Relaxed point defects in In3GaN4 (Pmn21)

Each is one defect in a periodic cell, named by the atoms that it adds and removes. Nearby atoms may have rearranged, and its site needn't be the most stable one. Unless it was free, the lattice is the bulk crystal's, which may come from another functional.

One N vacancy (Ga8In24N31, charge +1), loosely relaxed in r2SCAN+rVV10:
63
Lattice="6.8861 5.9649 -5.571 6.8861 -5.9649 -5.571 -6.8861 5.9649 -5.571" pbc="T T T"
Ga 6.885 4.946 -13.93
In 3.448 5.026 -13.919
N 5.272 4.029 -13.306
N 8.5 4.03 -13.306
N 3.449 7.005 -13.098
Ga 3.424 1.035 -11.157
Ga 10.346 1.034 -11.158
Ga 3.435 6.973 -11.156
In 1.707 9.938 -11.151
In 6.886 0.974 -11.108
In 1.623 4.048 -11.147
In 5.131 3.992 -11.144
In 8.64 3.992 -11.145
N 5.043 1.932 -10.521
N 8.728 1.933 -10.521
N 1.8 1.978 -10.535
N 3.387 5.121 -10.524
N 1.796 7.856 -10.534
N 6.885 4.922 -10.327
N -0.001 10.89 -10.305
Ga 6.885 -1.014 -8.405
In -1.709 1.954 -8.369
In 1.708 1.955 -8.369
In 5.17 1.97 -8.355
In 8.602 1.97 -8.355
Ga 6.885 4.948 -8.377
In 3.458 5.031 -8.358
In -1.727 7.945 -8.366
In 1.726 7.946 -8.366
In 3.438 -0.94 -8.348
Ga 0.001 4.952 -8.062
N 5.278 -1.923 -7.751
N 8.494 -1.923 -7.751
N 0 0.829 -7.731
N 6.886 0.825 -7.749
N -1.626 4.025 -7.739
N 1.626 4.025 -7.738
N 5.272 4.031 -7.745
N 8.499 4.031 -7.745
N 0 6.816 -7.735
N 3.437 1.041 -7.528
N -3.444 7.001 -7.529
N 3.442 7.001 -7.529
In 6.885 -5.04 -5.577
In 5.261 -1.917 -5.576
In 6.885 0.848 -5.584
In -0.001 0.942 -5.569
Ga 3.449 1.008 -5.586
In 5.178 3.972 -5.58
In -1.766 3.989 -5.539
In 1.765 3.989 -5.537
N 5.083 -3.987 -4.963
N 3.498 -0.843 -4.954
N 5.088 1.89 -4.962
N -1.841 1.923 -4.947
N 1.839 1.923 -4.947
N -3.483 5.142 -4.949
N 3.481 5.142 -4.948
N -0.001 4.929 -4.781
In 3.428 -0.934 -2.788
In -1.708 1.974 -2.776
In 1.707 1.974 -2.776
N 0 0.824 -2.167

One Ga vacancy (Ga7In24N32, charge -3), relaxed in r2SCAN+rVV10:
63
Lattice="6.8861 5.9649 -5.571 6.8861 -5.9649 -5.571 -6.8861 5.9649 -5.571" pbc="T T T"
Ga 6.886 4.946 -13.941
N 5.253 4.06 -13.323
N 8.518 4.061 -13.322
N 3.425 6.961 -13.094
In 6.885 0.933 -11.168
In 5.153 3.976 -11.164
In 8.617 3.975 -11.163
Ga 3.453 6.975 -11.157
In 1.751 9.965 -11.158
In -0.002 0.941 -11.135
Ga 3.44 1.013 -11.15
Ga 10.33 1.013 -11.149
In 1.703 4.011 -11.096
In 0 6.883 -11.1
N 1.826 1.915 -10.531
N 5.035 1.935 -10.494
N 8.734 1.934 -10.494
N 3.465 5.133 -10.525
N 1.852 7.914 -10.53
N -0.001 4.938 -10.42
N 6.885 4.919 -10.329
N -0.001 10.881 -10.32
In 3.464 -0.953 -8.357
In 10.307 -0.953 -8.357
In -1.724 1.986 -8.353
In 1.723 1.986 -8.354
In -3.423 5.018 -8.354
In 3.423 5.02 -8.355
Ga 6.885 4.957 -8.379
In -1.694 7.923 -8.355
In 1.693 7.923 -8.355
Ga 6.885 -1.004 -8.333
In 5.16 1.989 -8.337
In 8.611 1.989 -8.337
N 5.272 -1.947 -7.734
N 8.499 -1.947 -7.735
N -0.001 0.823 -7.747
N 6.885 0.862 -7.738
N -1.805 3.932 -7.687
N 1.805 3.932 -7.687
N 5.298 4.055 -7.742
N 8.472 4.055 -7.742
N 0 6.983 -7.666
N 3.46 0.996 -7.523
N -3.455 7.01 -7.524
N 3.453 7.011 -7.523
In -0.001 0.936 -5.585
Ga 3.431 1.01 -5.586
In -1.714 3.999 -5.62
In 1.71 4 -5.619
In 5.134 4.001 -5.587
In 5.181 -1.955 -5.524
N 5.057 -4.05 -4.959
N 3.419 -0.832 -4.953
N 5.032 1.949 -4.959
N -1.817 1.917 -4.938
N 1.815 1.917 -4.939
N -3.438 5.142 -4.935
N 3.435 5.141 -4.935
N -0.002 4.932 -4.709
In -1.713 1.974 -2.786
In 1.711 1.974 -2.787
N -0.001 0.832 -2.159

One Ga vacancy (Ga7In24N32, charge -2, atomic moments summing to 0.7 μB), loosely relaxed in r2SCAN+rVV10:
63
Lattice="6.8861 5.9649 -5.571 6.8861 -5.9649 -5.571 -6.8861 5.9649 -5.571" pbc="T T T"
Ga 6.886 4.938 -13.94
N 5.248 4.07 -13.323
N 8.522 4.063 -13.327
N 3.426 6.986 -13.095
Ga 3.446 1.017 -11.154
In 6.885 0.96 -11.179
Ga 10.324 1.016 -11.156
In 5.152 3.977 -11.166
In 8.615 3.976 -11.17
Ga 3.446 6.981 -11.154
In 1.696 4.01 -11.106
In -0.004 6.862 -11.081
In 1.741 9.96 -11.145
N 1.827 1.916 -10.54
N 5.033 1.939 -10.489
N 8.737 1.939 -10.491
N 3.457 5.136 -10.529
N 1.843 7.909 -10.529
N -0.008 4.913 -10.379
N 6.885 4.919 -10.326
N -0.002 10.89 -10.318
In 3.46 -0.949 -8.359
In 10.311 -0.942 -8.356
In -1.714 1.928 -8.385
In 1.725 1.938 -8.376
In 3.434 5.044 -8.371
Ga 6.887 4.964 -8.382
In -1.676 7.93 -8.352
In 1.67 7.92 -8.352
Ga 6.887 -0.992 -8.332
In 5.17 1.99 -8.339
In 8.598 1.99 -8.341
N 5.274 -1.939 -7.749
N 8.5 -1.933 -7.74
N 0.004 0.819 -7.742
N 6.886 0.863 -7.721
N -1.86 3.88 -7.655
N 1.85 3.883 -7.658
N 5.29 4.058 -7.737
N 8.488 4.059 -7.738
N -0.007 6.945 -7.673
N 3.465 1.007 -7.525
N -3.448 7.02 -7.528
N 3.446 7.015 -7.531
In 6.886 -5.026 -5.58
In 0.002 0.934 -5.577
Ga 3.437 1.016 -5.585
In -1.706 4.006 -5.56
In 1.714 4.003 -5.573
In 5.14 3.997 -5.576
In 5.183 -1.957 -5.547
N 5.057 -4.049 -4.973
N 3.425 -0.83 -4.962
N 5.037 1.946 -4.958
N -1.819 1.923 -4.947
N 1.818 1.921 -4.942
N -3.438 5.14 -4.947
N 3.438 5.142 -4.942
N 0.004 4.95 -4.712
In 3.442 -0.907 -2.808
In -1.717 1.979 -2.789
In 1.714 1.986 -2.787
N 0 0.839 -2.171

One In vacancy (Ga8In23N32, charge -3), relaxed in r2SCAN+rVV10:
63
Lattice="6.8861 5.9649 -5.571 6.8861 -5.9649 -5.571 -6.8861 5.9649 -5.571" pbc="T T T"
Ga 6.888 4.938 -13.911
N 5.246 4.023 -13.27
N 8.53 4.023 -13.27
N 3.467 6.995 -13.098
In 6.887 0.917 -11.166
Ga 3.457 6.995 -11.153
Ga 3.458 1.033 -11.135
Ga 10.316 1.032 -11.135
In 1.718 3.967 -11.129
In 5.125 3.964 -11.121
In 8.649 3.963 -11.121
In 0.001 6.947 -11.139
In 1.68 10.073 -11.146
N 1.845 7.931 -10.564
N 5.111 1.902 -10.514
N 8.663 1.901 -10.515
N 1.998 2.018 -10.497
N 3.44 5.159 -10.516
N 6.887 4.856 -10.346
N 0.001 4.965 -10.316
N 0.001 10.768 -10.201
Ga 6.887 -1.017 -8.371
In 3.448 -0.945 -8.356
In 10.327 -0.945 -8.356
In -1.66 1.917 -8.445
In 1.663 1.918 -8.444
In 5.154 1.965 -8.353
In 8.621 1.965 -8.354
Ga 0.001 4.949 -8.371
In -3.419 5.009 -8.36
In 3.422 5.009 -8.361
Ga 6.887 4.953 -8.388
In -1.714 7.959 -8.406
In 1.716 7.959 -8.406
N 0.001 6.808 -7.763
N 5.277 -1.92 -7.733
N 8.498 -1.92 -7.733
N 6.887 0.834 -7.734
N -1.593 4.009 -7.737
N 1.596 4.009 -7.737
N 5.263 4.027 -7.75
N 8.512 4.027 -7.75
N 0.001 0.808 -7.633
N 3.422 1.03 -7.527
N -3.396 6.985 -7.523
N 3.399 6.984 -7.523
In 5.171 -1.999 -5.558
Ga 3.431 1.03 -5.582
In -1.734 3.959 -5.576
In 1.736 3.959 -5.576
In 5.208 4.108 -5.575
In 0.001 0.933 -5.449
N 5.042 1.967 -4.993
N 4.891 -3.948 -4.928
N 3.448 -0.807 -4.945
N -1.849 1.939 -4.904
N 1.85 1.94 -4.905
N -3.414 5.135 -4.95
N 3.417 5.135 -4.949
N 0.001 4.91 -4.749
In -1.692 1.939 -2.678
In 1.694 1.939 -2.68
N 0.001 0.806 -2.403

One In vacancy (Ga8In23N32, charge -2, atomic moments summing to 0.7 μB), relaxed in r2SCAN+rVV10:
63
Lattice="6.8861 5.9649 -5.571 6.8861 -5.9649 -5.571 -6.8861 5.9649 -5.571" pbc="T T T"
Ga 6.887 4.976 -13.851
N 5.257 4.03 -13.293
N 8.518 4.03 -13.293
N 3.453 6.999 -13.094
In 6.886 0.922 -11.166
Ga 3.446 6.998 -11.154
In 1.741 10.042 -11.177
Ga 3.457 1.03 -11.136
Ga 10.316 1.03 -11.136
In 1.708 3.947 -11.134
In 5.125 3.974 -11.131
In 8.651 3.974 -11.131
N 1.823 7.943 -10.55
N 5.105 1.912 -10.527
N 8.667 1.911 -10.528
N 1.99 1.996 -10.478
N 3.424 5.155 -10.526
N 6.888 4.859 -10.354
N 0.001 4.954 -10.316
N 0.001 10.724 -10.192
Ga 6.888 -1.022 -8.369
In -1.677 1.939 -8.413
In 1.679 1.938 -8.415
In 5.161 1.964 -8.367
In 8.614 1.965 -8.367
Ga 0.002 4.948 -8.37
In -3.416 5.015 -8.37
In 3.419 5.015 -8.369
Ga 6.888 4.956 -8.396
In -1.715 7.949 -8.386
In 1.717 7.949 -8.386
In 3.456 -0.94 -8.349
In 10.319 -0.94 -8.349
N 5.264 4.029 -7.757
N 8.511 4.029 -7.757
N 0.001 6.805 -7.763
N 5.277 -1.928 -7.734
N 8.499 -1.928 -7.734
N 6.887 0.832 -7.738
N -1.596 4.02 -7.731
N 1.599 4.02 -7.731
N 0.001 0.831 -7.638
N 3.435 1.034 -7.524
N -3.405 6.985 -7.521
N 3.408 6.986 -7.52
In 5.181 -2.019 -5.563
Ga 3.441 1.034 -5.583
In 6.887 0.959 -5.579
In -1.726 3.964 -5.571
In 1.728 3.964 -5.571
In 5.148 4.077 -5.606
In 0.001 0.938 -5.441
N 3.466 -0.81 -4.956
N 5.064 1.977 -4.979
N 4.895 -3.967 -4.904
N -1.855 1.938 -4.914
N 1.857 1.938 -4.914
N -3.415 5.137 -4.943
N 3.418 5.137 -4.944
N 0.001 4.917 -4.745
In -1.691 1.939 -2.693
In 1.694 1.939 -2.693
N 0.001 0.804 -2.392

One interstitial N atom (Ga8In24N33, charge +1, atomic moments summing to 1.5 μB), loosely relaxed in r2SCAN+rVV10:
65
Lattice="6.8861 5.9649 -5.571 6.8861 -5.9649 -5.571 -6.8861 5.9649 -5.571" pbc="T T T"
Ga 6.891 4.918 -13.975
In 3.471 5.055 -13.893
N 8.515 4.015 -13.354
N 5.284 4.036 -13.347
N 3.466 7.04 -13.139
In 6.884 0.943 -11.151
Ga 3.476 0.981 -11.207
Ga 10.333 1.003 -11.175
In 5.206 3.962 -11.204
In 8.634 3.978 -11.196
Ga 3.468 7.008 -11.209
In 1.742 9.947 -11.16
In 1.756 3.985 -11.104
N 1.82 1.874 -10.648
N 8.722 1.919 -10.563
N 3.503 5.15 -10.627
N 5.049 1.927 -10.538
N 1.854 7.884 -10.545
N 0.007 4.937 -10.301
N 6.912 4.919 -10.35
N 0.008 10.88 -10.34
In 1.783 1.626 -8.533
In 3.771 5.152 -8.513
In 3.5 -1.026 -8.375
In -1.684 1.978 -8.398
In 5.186 1.955 -8.379
In 8.61 1.97 -8.398
Ga 6.95 4.927 -8.408
Ga -0.253 5.09 -8.41
In 1.715 7.912 -8.392
In -1.747 7.973 -8.416
Ga 6.888 -0.992 -8.33
N 2.137 3.759 -8.196
N 0.005 0.808 -7.753
N -1.707 4.036 -7.764
N 5.369 4.003 -7.753
N 5.314 -1.951 -7.714
N 8.518 -1.923 -7.739
N 6.907 0.847 -7.737
N 8.512 4.012 -7.746
N -0.042 6.865 -7.744
N -3.422 6.984 -7.565
N 3.463 7.006 -7.555
N 3.501 0.949 -7.543
N 1.192 4.161 -7.4
In 6.851 -5.062 -5.64
In 5.163 -1.984 -5.571
In 0.025 0.94 -5.588
Ga 3.452 0.996 -5.604
In 6.907 0.951 -5.594
In -1.723 3.993 -5.604
In 5.162 3.981 -5.602
In 1.731 3.989 -5.273
N 5.062 -4.048 -4.982
N 3.447 -0.845 -4.979
N -1.804 1.936 -4.981
N 5.062 1.922 -4.998
N -3.434 5.12 -4.958
N 1.851 1.903 -4.932
N 3.473 5.136 -4.94
N -0.047 4.959 -4.696
In 3.384 -0.942 -2.83
In -1.677 2.003 -2.821
In 1.717 1.957 -2.744
N -0.007 0.805 -2.218

One interstitial N atom (Ga8In24N33, charge +3), loosely relaxed in r2SCAN+rVV10:
65
Lattice="6.8861 5.9649 -5.571 6.8861 -5.9649 -5.571 -6.8861 5.9649 -5.571" pbc="T T T"
In 3.494 5.032 -13.921
Ga 6.903 4.495 -13.526
N 5.179 3.903 -13.162
N 8.628 3.905 -13.162
N 3.533 7.005 -13.1
Ga 3.456 1.038 -11.152
In 1.78 4.148 -11.173
Ga 3.493 7.005 -11.158
In 1.82 9.913 -11.186
In 6.904 0.971 -11.126
Ga 10.353 1.04 -11.148
In 0.017 6.93 -11.11
In 5.1 3.941 -11.012
In 8.705 3.941 -11.012
N 1.894 2.076 -10.604
N 5.064 1.89 -10.465
N 8.743 1.89 -10.463
N 3.481 5.203 -10.468
N 1.863 7.905 -10.515
N 6.903 4.886 -10.331
N 0.017 4.955 -10.3
N 0.018 10.647 -9.976
N 0.012 0.025 -9.802
N 0.012 0.467 -8.539
In -1.756 2.058 -8.462
In 1.794 2.061 -8.466
Ga 6.904 -0.993 -8.374
In 3.428 -0.934 -8.352
Ga 6.903 4.929 -8.351
Ga 0.018 4.964 -8.366
In -1.72 7.852 -8.355
In 1.755 7.852 -8.353
In 5.194 1.924 -8.322
In 8.615 1.924 -8.32
In -3.428 5.018 -8.329
In 3.463 5.021 -8.328
N 5.278 -1.882 -7.754
N 8.529 -1.882 -7.754
N 6.904 0.825 -7.684
N -1.578 4.035 -7.728
N 1.614 4.035 -7.727
N 5.301 4.016 -7.735
N 8.505 4.018 -7.736
N 0.018 6.794 -7.716
N 3.388 1.039 -7.532
N -3.443 6.968 -7.509
N 3.478 6.97 -7.506
In 6.902 -4.513 -5.858
In 5.14 -1.816 -5.602
Ga 3.427 1.04 -5.59
In 5.101 3.948 -5.615
In -1.707 4.058 -5.571
In 1.742 4.06 -5.569
In 0.017 0.978 -5.145
N 5.027 -3.885 -5.03
N -1.817 1.994 -4.975
N 1.85 1.994 -4.976
N 3.438 -0.761 -4.898
N 5.057 1.938 -4.945
N -3.477 5.158 -4.936
N 3.512 5.159 -4.933
N 0.017 4.961 -4.737
In -1.79 2.048 -2.8
In 1.824 2.048 -2.801
N 0.017 0.889 -2.34

One interstitial N atom (Ga8In24N33, charge -1), loosely relaxed in r2SCAN+rVV10:
65
Lattice="6.8861 5.9649 -5.571 6.8861 -5.9649 -5.571 -6.8861 5.9649 -5.571" pbc="T T T"
Ga 6.853 4.983 -13.936
N 5.193 4.159 -13.393
N 8.448 4.039 -13.28
N 3.402 7.037 -13.085
N 5.623 2.132 -11.284
In 7.162 0.805 -11.222
In 5.161 4.195 -11.211
Ga 3.4 7.022 -11.15
Ga 3.208 0.977 -11.094
Ga 10.36 1.029 -11.149
In 1.757 3.974 -11.105
In 8.532 3.975 -11.111
In -0.064 6.908 -11.061
In 1.685 9.968 -11.148
N 1.625 1.922 -10.488
N 8.81 1.947 -10.471
N 3.411 5.207 -10.485
N 1.785 7.923 -10.549
N 4.485 2.134 -10.312
N -0.014 4.896 -10.341
N 6.878 5.016 -10.253
N -0.022 10.902 -10.301
In 10.254 -0.887 -8.387
Ga 0.014 4.92 -8.406
In 1.74 7.961 -8.396
Ga 6.856 -1.003 -8.321
In 3.403 -0.923 -8.295
In -1.737 1.986 -8.322
In 1.692 1.951 -8.34
In 5.109 1.985 -8.304
In 8.545 1.989 -8.331
In 3.461 5.013 -8.325
Ga 6.851 4.969 -8.319
In -1.688 7.938 -8.008
N 0.123 6.732 -7.823
N 5.238 -1.92 -7.721
N 8.476 -1.91 -7.699
N 6.834 0.848 -7.696
N -0.027 0.85 -7.685
N 1.618 4.009 -7.738
N -1.62 4.059 -7.726
N 8.472 4.05 -7.731
N 5.272 4.04 -7.631
N -3.543 6.959 -7.455
N 3.451 7.014 -7.522
N 3.396 1.033 -7.425
In 6.772 -5.038 -5.576
In 5.123 -1.979 -5.558
In 1.733 3.954 -5.579
In -1.764 4.057 -5.564
In -0.007 1.001 -5.533
Ga 3.431 1.006 -5.483
In 5.127 3.93 -5.451
N -1.864 1.982 -4.966
N 3.408 5.143 -4.976
N 5.029 -4.019 -4.905
N 3.398 -0.862 -4.933
N 1.819 1.941 -4.893
N -3.503 5.112 -4.889
N 5.019 1.897 -4.755
N 0.005 4.881 -4.698
In 3.42 -0.933 -2.782
In -1.733 1.998 -2.809
In 1.685 1.991 -2.743
N -0.046 0.859 -2.153

One interstitial N atom (Ga8In24N33, charge -3), loosely relaxed in r2SCAN+rVV10:
65
Lattice="6.8861 5.9649 -5.571 6.8861 -5.9649 -5.571 -6.8861 5.9649 -5.571" pbc="T T T"
Ga 6.86 4.959 -13.89
In 3.444 5.066 -13.856
N 8.49 4.009 -13.303
N 5.251 4.057 -13.23
N 3.443 7.107 -13.178
In 7.085 0.817 -11.234
Ga 10.329 0.975 -11.157
Ga 3.443 7.155 -11.239
In 8.584 3.971 -11.141
In 0.009 6.904 -11.127
In 1.712 10.089 -11.13
Ga 3.443 1.168 -11.029
In 1.851 3.919 -11.018
In 5.035 3.919 -11.017
N 1.546 1.735 -10.728
N 5.341 1.735 -10.726
N 3.443 5.417 -10.618
N 1.806 8.02 -10.583
N 8.767 1.926 -10.518
N 0.035 4.904 -10.321
N 6.85 4.904 -10.321
N -0.077 10.836 -10.254
N 3.442 2.993 -9.607
In 1.797 2.002 -8.494
In 5.09 2.001 -8.495
In 3.443 4.887 -8.452
In -1.66 2.011 -8.363
In 8.546 2.011 -8.364
Ga 0.009 4.946 -8.376
Ga 6.878 4.945 -8.376
In 1.766 7.928 -8.427
Ga 6.913 -1.006 -8.319
In 3.444 -0.939 -8.304
In -3.442 5.07 -8.337
In -1.693 7.95 -8.241
N 0.067 6.799 -7.829
N 5.284 -1.957 -7.732
N 8.523 -1.908 -7.659
N 0.041 0.855 -7.723
N 6.847 0.854 -7.723
N -1.626 4.08 -7.731
N 8.513 4.08 -7.731
N 1.531 4.032 -7.641
N 5.356 4.03 -7.641
N 3.443 6.926 -7.542
N -3.443 7.026 -7.464
N 3.444 0.982 -7.438
In 6.687 -5.147 -5.663
In 5.188 -1.995 -5.571
In -0.009 0.939 -5.556
In -1.712 4.124 -5.559
Ga 3.443 0.958 -5.526
In 1.761 3.896 -5.536
In 5.125 3.895 -5.536
N -1.807 2.055 -5.012
N 5.004 -4.039 -4.946
N 3.443 -0.899 -4.924
N 1.838 1.861 -4.854
N 5.048 1.861 -4.854
N 3.443 5.104 -4.902
N -3.443 5.203 -4.889
N 0.077 4.871 -4.683
In -1.765 1.962 -2.856
In 1.693 1.985 -2.67
N -0.067 0.834 -2.257

One interstitial N atom (Ga8In24N33, charge +2, atomic moments summing to 0.7 μB), loosely relaxed in r2SCAN+rVV10:
65
Lattice="6.8861 5.9649 -5.571 6.8861 -5.9649 -5.571 -6.8861 5.9649 -5.571" pbc="T T T"
Ga 6.882 4.904 -13.967
In 3.48 5.053 -13.89
N 5.282 4.023 -13.338
N 8.511 4.014 -13.345
N 3.461 7.027 -13.125
Ga 3.48 0.979 -11.207
Ga 10.331 1.007 -11.172
In 5.201 3.952 -11.2
In 8.625 3.974 -11.186
Ga 3.454 7.01 -11.199
In 1.74 9.947 -11.153
In 6.888 0.94 -11.141
In 1.746 3.99 -11.12
N 1.817 1.885 -10.633
N 8.721 1.916 -10.561
N 3.491 5.145 -10.594
N 5.052 1.92 -10.544
N 1.842 7.884 -10.545
N -0.006 4.935 -10.32
N 6.901 4.911 -10.339
N 0.011 10.887 -10.331
In 1.754 1.522 -8.566
Ga -0.325 5.112 -8.462
In 3.903 5.22 -8.524
In 3.493 -1.026 -8.369
In -1.703 1.968 -8.402
In 5.183 1.957 -8.39
In 8.612 1.964 -8.396
Ga 6.974 4.919 -8.4
In 1.72 7.914 -8.395
In -1.742 7.964 -8.408
Ga 6.888 -0.983 -8.335
N 2.124 3.819 -8.247
N -1.692 4.024 -7.758
N 5.308 -1.928 -7.72
N 8.517 -1.927 -7.75
N -0.018 0.8 -7.741
N 6.9 0.85 -7.747
N 5.386 3.993 -7.736
N 8.525 4.004 -7.741
N -0.023 6.831 -7.741
N -3.421 6.976 -7.562
N 3.474 7.02 -7.553
N 3.48 0.982 -7.545
N 1.28 4.205 -7.469
In 6.839 -5.062 -5.643
In 5.15 -1.988 -5.578
In 0.008 0.929 -5.574
Ga 3.449 0.998 -5.598
In 6.902 0.954 -5.606
In -1.736 3.991 -5.593
In 5.173 3.974 -5.583
In 1.75 3.991 -5.213
N 5.059 -4.044 -4.982
N 3.441 -0.843 -4.98
N -1.816 1.934 -4.976
N 5.06 1.917 -4.989
N -3.44 5.125 -4.952
N 1.837 1.905 -4.945
N 3.483 5.138 -4.942
N -0.041 4.946 -4.71
In 3.385 -0.952 -2.829
In -1.664 2.033 -2.82
In 1.719 1.947 -2.745
N -0.009 0.803 -2.216

One interstitial N atom (Ga8In24N33, charge -2, atomic moments summing to 0.8 μB), relaxed in r2SCAN+rVV10:
65
Lattice="6.8861 5.9649 -5.571 6.8861 -5.9649 -5.571 -6.8861 5.9649 -5.571" pbc="T T T"
Ga 6.864 4.953 -13.906
In 3.443 5.061 -13.888
N 8.488 4.011 -13.3
N 5.252 4.053 -13.262
N 3.443 7.08 -13.154
In 7.087 0.848 -11.209
Ga 10.329 0.983 -11.165
Ga 3.443 7.119 -11.216
In 1.808 3.953 -11.075
In 5.079 3.952 -11.076
In 8.595 3.985 -11.135
In 0.008 6.915 -11.125
In 1.725 10.072 -11.128
Ga 3.444 1.185 -11.017
N 1.535 1.808 -10.676
N 5.354 1.808 -10.676
N 3.444 5.351 -10.609
N 1.817 8.001 -10.566
N 8.778 1.94 -10.512
N 0.026 4.922 -10.317
N 6.859 4.922 -10.318
N -0.062 10.852 -10.277
N 3.441 2.853 -9.691
In 3.442 4.882 -8.457
In -1.68 2.007 -8.358
In 1.762 1.957 -8.443
In 5.124 1.956 -8.445
In 8.565 2.007 -8.357
Ga 0.009 4.942 -8.373
Ga 6.877 4.942 -8.374
In 1.757 7.924 -8.408
Ga 6.909 -1.012 -8.335
In 3.443 -0.949 -8.306
In -3.443 5.076 -8.318
In -1.695 7.944 -8.261
N 0.055 6.791 -7.794
N 5.285 -1.955 -7.73
N 8.52 -1.912 -7.691
N 0.016 0.841 -7.717
N 6.87 0.84 -7.716
N 1.558 4.011 -7.685
N 5.327 4.01 -7.687
N -1.622 4.074 -7.726
N 8.508 4.074 -7.726
N 3.443 6.92 -7.547
N 3.443 0.981 -7.438
N -3.442 7.041 -7.442
In 6.686 -5.117 -5.637
In 5.177 -1.979 -5.564
In -0.009 0.95 -5.554
In 1.757 3.913 -5.555
In 5.129 3.913 -5.556
In -1.724 4.108 -5.556
Ga 3.443 0.97 -5.522
N -1.816 2.036 -4.994
N 4.995 -4.025 -4.941
N 3.443 -0.878 -4.906
N 1.835 1.881 -4.869
N 5.05 1.881 -4.869
N 3.443 5.11 -4.924
N -3.443 5.225 -4.89
N 0.062 4.887 -4.706
In -1.756 1.959 -2.836
In 1.696 1.979 -2.69
N -0.054 0.826 -2.222

One interstitial Ga atom (Ga9In24N32, charge +3), loosely relaxed in r2SCAN+rVV10:
65
Lattice="6.8861 5.9649 -5.571 6.8861 -5.9649 -5.571 -6.8861 5.9649 -5.571" pbc="T T T"
In 3.431 5.033 -13.903
Ga 6.735 4.879 -13.805
N 8.536 4.156 -13.411
N 5.208 3.994 -13.264
N 3.477 7.005 -13.099
In 1.739 9.749 -11.324
Ga 3.532 1.048 -11.216
Ga 10.315 1.038 -11.156
In 8.638 4.023 -11.167
Ga 3.459 6.934 -11.165
In 6.902 0.956 -11.147
In 1.733 3.972 -11.097
In 5.154 3.986 -11.098
In 0.008 6.867 -11.136
N 8.715 1.963 -10.566
N 5.075 1.93 -10.514
N 3.442 5.099 -10.493
N 1.847 7.825 -10.518
N 1.801 1.741 -10.419
N 6.901 4.943 -10.359
N 0.028 4.906 -10.263
N 0.104 10.945 -10.307
Ga 1.655 -0.075 -9.599
In 8.633 1.936 -8.415
In 5.237 2.001 -8.355
Ga 6.911 4.953 -8.418
In -1.697 7.918 -8.362
In 1.738 7.978 -8.369
Ga 6.946 -1.01 -8.333
In -1.68 1.984 -8.336
Ga 0.003 5.006 -8.327
In 3.486 5.087 -8.334
In 3.684 -0.952 -8.144
In 1.78 2.173 -8.149
N 0.091 0.816 -7.807
N 8.524 4.018 -7.836
N 5.4 -1.993 -7.668
N 8.529 -1.959 -7.684
N 6.922 0.83 -7.722
N -1.605 4.059 -7.701
N 5.313 4.066 -7.73
N 1.637 4.171 -7.665
N 0.029 6.846 -7.728
N 3.499 1.08 -7.513
N -3.433 6.993 -7.547
N 3.465 7.056 -7.524
In 6.707 -4.951 -5.742
In 0.033 0.957 -5.577
Ga 3.484 1.053 -5.555
In -1.722 3.992 -5.551
In 5.153 3.996 -5.582
In 5.189 -1.975 -5.501
In 1.743 4.063 -5.502
N 3.47 -0.805 -4.983
N -1.824 1.929 -4.991
N 1.854 1.969 -4.985
N 5.02 -4.014 -4.915
N 5.103 1.958 -4.943
N -3.576 5.173 -4.855
N 3.488 5.165 -4.922
N -0.024 4.953 -4.704
In 3.466 -0.939 -2.82
In -1.706 1.97 -2.847
In 1.741 1.981 -2.821
N 0.019 0.838 -2.253

One interstitial Ga atom (Ga9In24N32, charge +1), loosely relaxed in r2SCAN+rVV10:
65
Lattice="6.8861 5.9649 -5.571 6.8861 -5.9649 -5.571 -6.8861 5.9649 -5.571" pbc="T T T"
Ga 6.927 4.957 -13.958
N 5.287 4.039 -13.403
N 8.503 4.027 -13.299
N 3.443 7.001 -13.092
Ga 3.443 0.854 -11.269
In 1.569 4.096 -11.298
In 5.317 4.096 -11.299
In 6.887 0.95 -11.152
Ga 3.443 6.962 -11.157
In 1.726 9.915 -11.153
Ga 10.329 1.024 -11.136
In 8.645 3.99 -11.143
In -0.005 6.922 -11.091
N 3.443 5.05 -10.557
N 8.709 1.932 -10.518
N 1.878 1.965 -10.544
N 5.008 1.967 -10.542
N 1.841 7.865 -10.503
N -0.049 4.942 -10.284
N 6.934 4.943 -10.285
N 0.053 10.924 -10.307
Ga 3.443 2.977 -9.754
In 3.444 -0.959 -8.357
Ga 6.846 -1.007 -8.388
In 10.33 -0.92 -8.369
In -1.72 1.966 -8.36
In 8.605 1.966 -8.36
In -1.714 7.924 -8.378
Ga -0.029 4.955 -8.332
Ga 6.916 4.955 -8.335
In 1.707 7.937 -8.347
In 1.647 1.964 -8.171
In 5.238 1.964 -8.17
In 3.444 5.042 -8.219
N 8.487 -1.926 -7.831
N 5.27 -1.938 -7.729
N -0.038 0.806 -7.686
N 6.923 0.806 -7.685
N -1.625 4.015 -7.732
N 8.513 4.016 -7.733
N 1.541 4.068 -7.652
N 5.347 4.068 -7.651
N -0.011 6.808 -7.735
N -3.442 6.966 -7.585
N 3.443 0.976 -7.491
N 3.443 7.022 -7.507
In 6.884 -5.016 -5.581
In 5.128 -1.975 -5.572
Ga 3.443 1.001 -5.555
In -1.725 3.95 -5.582
In 0.005 0.957 -5.521
In 1.708 4.026 -5.509
In 5.179 4.027 -5.509
N 1.834 1.946 -4.96
N 5.051 1.946 -4.96
N 5.062 -4.033 -4.946
N 3.443 -0.837 -4.933
N -1.842 1.9 -4.932
N -3.443 5.071 -4.949
N 3.443 5.15 -4.944
N -0.052 4.959 -4.737
In 3.444 -0.99 -2.801
In -1.708 1.972 -2.776
In 1.715 1.96 -2.807
N 0.012 0.843 -2.165
